Relaxed structures from a DFT study of Al(CH3) adsorbed on Al/Ni-terminated NiAl(110)

They can include metastable forms and reference structures, such as a clean host or a free molecule. Learned potentials proposed many of the starting structures, and made any amorphous part.

A slab (Al33CH3Ni32), relaxed in rev-vdW-DF2 with the first 32 atoms held:
69
Lattice="9.9787 0 0 -3.3262 9.408 0 0 0 25" pbc="T T F"
Ni 0 0 6
Al 2.495 0 6
Ni 4.989 0 6
Al 7.484 0 6
Al -0.832 2.352 6
Ni 1.663 2.352 6
Al 4.158 2.352 6
Ni 6.652 2.352 6
Ni -1.663 4.704 6
Al 0.832 4.704 6
Ni 3.326 4.704 6
Al 5.821 4.704 6
Al -2.495 7.056 6
Ni 0 7.056 6
Al 2.495 7.056 6
Ni 4.989 7.056 6
Al 0.832 1.176 8.037
Ni 3.326 1.176 8.037
Al 5.821 1.176 8.037
Ni 8.316 1.176 8.037
Ni 0 3.528 8.037
Al 2.495 3.528 8.037
Ni 4.989 3.528 8.037
Al 7.484 3.528 8.037
Al -0.832 5.88 8.037
Ni 1.663 5.88 8.037
Al 4.158 5.88 8.037
Ni 6.653 5.88 8.037
Ni -1.663 8.232 8.037
Al 0.832 8.232 8.037
Ni 3.326 8.232 8.037
Al 5.821 8.232 8.037
Ni 0.009 0.002 10.038
Ni 4.983 0.01 10.04
Ni 1.675 2.349 10.04
Al -0.832 2.352 10.05
Ni 6.641 2.355 10.04
Ni 3.333 4.694 10.04
Ni 8.307 4.702 10.038
Ni 4.99 7.047 10.038
Ni -0.001 7.065 10.038
Al 2.495 7.056 10.05
Al 2.495 0.001 10.071
Al 4.158 2.352 10.058
Al 0.823 4.71 10.055
Al 5.82 4.704 10.071
Al -2.495 7.056 10.071
Al 4.166 9.402 10.055
Ni 8.349 1.177 11.974
Ni -0.035 3.527 11.974
Ni 4.974 3.506 12.049
Ni 1.652 5.913 11.974
Ni 6.651 5.878 11.997
Ni -1.662 8.234 11.996
Ni 3.337 8.2 11.975
Al 5.888 1.128 12.117
Ni 3.342 1.199 12.05
Al 2.426 3.576 12.116
Al 0.847 1.185 12.176
Al 7.467 3.519 12.177
Al -0.84 5.886 12.167
Al 4.154 5.862 12.176
Al 5.829 8.226 12.167
Al 0.835 8.251 12.177
Al 4.156 2.355 13.953
C 4.153 2.362 15.909
H 3.369 1.697 16.303
H 5.123 2.018 16.298
H 3.973 3.377 16.294

A slab (Al33CH3Ni32), relaxed in rev-vdW-DF2 with the first 32 atoms held:
69
Lattice="9.9787 0 0 -3.3262 9.408 0 0 0 25" pbc="T T F"
Ni 0 0 6
Al 2.495 0 6
Ni 4.989 0 6
Al 7.484 0 6
Al -0.832 2.352 6
Ni 1.663 2.352 6
Al 4.158 2.352 6
Ni 6.652 2.352 6
Ni -1.663 4.704 6
Al 0.832 4.704 6
Ni 3.326 4.704 6
Al 5.821 4.704 6
Al -2.495 7.056 6
Ni 0 7.056 6
Al 2.495 7.056 6
Ni 4.989 7.056 6
Al 0.832 1.176 8.037
Ni 3.326 1.176 8.037
Al 5.821 1.176 8.037
Ni 8.316 1.176 8.037
Ni 0 3.528 8.037
Al 2.495 3.528 8.037
Ni 4.989 3.528 8.037
Al 7.484 3.528 8.037
Al -0.832 5.88 8.037
Ni 1.663 5.88 8.037
Al 4.158 5.88 8.037
Ni 6.653 5.88 8.037
Ni -1.663 8.232 8.037
Al 0.832 8.232 8.037
Ni 3.326 8.232 8.037
Al 5.821 8.232 8.037
Ni 9.976 0 10.026
Ni 1.662 2.354 10.027
Ni 6.653 2.353 10.027
Ni 3.326 4.703 10.027
Ni 8.315 4.703 10.027
Ni 0.002 7.06 10.036
Ni 4.991 7.056 10.028
Ni 1.661 9.406 10.034
Al 2.493 0.002 10.06
Al 7.484 0.001 10.057
Al -0.831 2.352 10.06
Al 4.159 2.353 10.056
Al 0.831 4.704 10.057
Al 5.82 4.704 10.06
Al 2.496 7.056 10.059
Al 7.483 7.055 10.056
Ni 3.33 1.18 11.978
Ni 8.316 1.175 11.983
Ni 0.001 3.528 11.984
Ni 4.988 3.528 11.984
Ni 1.661 5.88 11.979
Ni 6.652 5.882 11.984
Ni -1.664 8.228 11.978
Ni 3.327 8.234 11.979
Al 0.833 1.175 12.156
Al 5.825 1.18 12.153
Al 2.494 3.529 12.16
Al 7.484 3.528 12.157
Al -0.834 5.875 12.151
Al 4.156 5.881 12.159
Al 0.832 8.234 12.187
Al 5.821 8.232 12.16
H 1.289 7.426 14.923
H -0.326 8.215 14.871
H 1.149 9.208 15.097
C 0.673 8.242 15.346
Al 0.49 8.011 17.333
